Relaxed crystal structures

Ni5Al3 (Cmmm), relaxed in PBE:
{"group": "Cmmm", "cell": {"a": 6.677, "b": 7.469, "c": 3.763}, "sites": [["Ni", "2a", 0, 0, 0], ["Al", "2b", 0.5, 0, 0], ["Ni", "4e", 0.25, 0.25, 0], ["Ni", "4h", 0.2771, 0, 0.5], ["Al", "4j", 0, 0.22, 0.5]]}

VRu2Ir5 (Cmmm), relaxed in PBE:
{"group": "Cmmm", "cell": {"a": 7.683, "b": 7.673, "c": 3.838}, "sites": [["Ir", "2a", 0, 0, 0], ["V", "2b", 0.5, 0, 0], ["Ir", "4e", 0.25, 0.25, 0], ["Ir", "4h", 0.2532, 0, 0.5], ["Ru", "4j", 0, 0.2517, 0.5]]}

VIr7 (P4/mmm), relaxed in PBE:
{"group": "P4/mmm", "cell": {"a": 5.451, "c": 3.851}, "sites": [["V", "1a", 0, 0, 0], ["Ir", "1c", 0.5, 0.5, 0], ["Ir", "2f", 0, 0.5, 0], ["Ir", "4k", 0.247, 0.247, 0.5]]}

V3Re5 (Cmmm), relaxed in PBE:
{"group": "Cmmm", "cell": {"a": 6.121, "b": 8.642, "c": 4.324}, "sites": [["Re", "2a", 0, 0, 0], ["V", "2b", 0.5, 0, 0], ["Re", "4e", 0.25, 0.25, 0], ["Re", "4h", 0.2555, 0, 0.5], ["V", "4j", 0, 0.25, 0.5]]}

Ru4OsIr3 (Cmmm), relaxed in PBE:
{"group": "Cmmm", "cell": {"a": 7.673, "b": 7.673, "c": 3.834}, "sites": [["Os", "2a", 0, 0, 0], ["Ir", "2b", 0.5, 0, 0], ["Ru", "4e", 0.25, 0.25, 0], ["Ru", "4h", 0.2484, 0, 0.5], ["Ir", "4j", 0, 0.2488, 0.5]]}

FeRu3Ir4 (Cmmm), relaxed in PBE:
{"group": "Cmmm", "cell": {"a": 7.635, "b": 7.632, "c": 3.819}, "sites": [["Fe", "2a", 0, 0, 0], ["Ru", "2b", 0.5, 0, 0], ["Ir", "4e", 0.25, 0.25, 0], ["Ir", "4h", 0.2494, 0, 0.5], ["Ru", "4j", 0, 0.2485, 0.5]]}

FeRu3Ir4 (Cmmm), no spin, relaxed in PBE:
{"group": "Cmmm", "cell": {"a": 7.607, "b": 7.615, "c": 3.798}, "sites": [["Fe", "2a", 0, 0, 0], ["Ru", "2b", 0.5, 0, 0], ["Ir", "4e", 0.25, 0.25, 0], ["Ir", "4h", 0.2457, 0, 0.5], ["Ru", "4j", 0, 0.2468, 0.5]]}

CrRu2Ir5 (Cmmm), relaxed in PBE:
{"group": "Cmmm", "cell": {"a": 7.66, "b": 7.655, "c": 3.825}, "sites": [["Ir", "2a", 0, 0, 0], ["Cr", "2b", 0.5, 0, 0], ["Ir", "4e", 0.25, 0.25, 0], ["Ir", "4h", 0.2549, 0, 0.5], ["Ru", "4j", 0, 0.2538, 0.5]]}

WMo2Re5 (Cmmm), relaxed in PBE:
{"group": "Cmmm", "cell": {"a": 6.357, "b": 8.816, "c": 4.391}, "sites": [["Re", "2a", 0, 0, 0], ["W", "2b", 0.5, 0, 0], ["Re", "4e", 0.25, 0.25, 0], ["Re", "4h", 0.2646, 0, 0.5], ["Mo", "4j", 0, 0.2351, 0.5]]}

WMoRe2 (P4/mmm), relaxed in PBE:
{"group": "P4/mmm", "cell": {"a": 4.445, "c": 3.138}, "sites": [["W", "1a", 0, 0, 0], ["Mo", "1c", 0.5, 0.5, 0], ["Re", "2e", 0, 0.5, 0.5]]}

ReRu2Rh2Ir3 (Cmmm), relaxed in PBE:
{"group": "Cmmm", "cell": {"a": 7.681, "b": 7.661, "c": 3.864}, "sites": [["Re", "2a", 0, 0, 0], ["Ir", "2b", 0.5, 0, 0], ["Ru", "4e", 0.25, 0.25, 0], ["Rh", "4h", 0.2486, 0, 0.5], ["Ir", "4j", 0, 0.2477, 0.5]]}

NiRu3Os2Ir2 (Cmmm), relaxed in PBE:
{"group": "Cmmm", "cell": {"a": 7.598, "b": 7.671, "c": 3.784}, "sites": [["Ni", "2a", 0, 0, 0], ["Ru", "2b", 0.5, 0, 0], ["Os", "4e", 0.25, 0.25, 0], ["Ir", "4h", 0.2485, 0, 0.5], ["Ru", "4j", 0, 0.2483, 0.5]]}

Ru2OsRh2Ir3 (Cmmm), relaxed in PBE:
{"group": "Cmmm", "cell": {"a": 7.673, "b": 7.666, "c": 3.85}, "sites": [["Os", "2a", 0, 0, 0], ["Ir", "2b", 0.5, 0, 0], ["Ru", "4e", 0.25, 0.25, 0], ["Rh", "4h", 0.2484, 0, 0.5], ["Ir", "4j", 0, 0.2478, 0.5]]}

Ru3Rh5 (Cmmm), relaxed in PBE:
{"group": "Cmmm", "cell": {"a": 7.674, "b": 7.628, "c": 3.809}, "sites": [["Rh", "2a", 0, 0, 0], ["Ru", "2b", 0.5, 0, 0], ["Rh", "4e", 0.25, 0.25, 0], ["Rh", "4h", 0.2518, 0, 0.5], ["Ru", "4j", 0, 0.2525, 0.5]]}
